Relaxed crystal structures

Zr3GaC2 (P63/mmc), relaxed in PBEsol:
{"group": "P6_3/mmc", "cell": {"a": 3.314, "c": 19.372}, "sites": [["Zr", "2a", 0, 0, 0], ["Zr", "4f", "1/3", "2/3", 0.1329], ["Ga", "2b", 0, 0, 0.25], ["C", "4f", "1/3", "2/3", 0.5723]]}

Hf2Zr2C3 (P4/mmm), relaxed in r2SCAN:
{"group": "P4/mmm", "cell": {"a": 4.672, "c": 4.634}, "sites": [["Hf", "2f", 0, 0.5, 0], ["Zr", "1b", 0, 0, 0.5], ["Zr", "1d", 0.5, 0.5, 0.5], ["C", "1c", 0.5, 0.5, 0], ["C", "2e", 0, 0.5, 0.5]]}
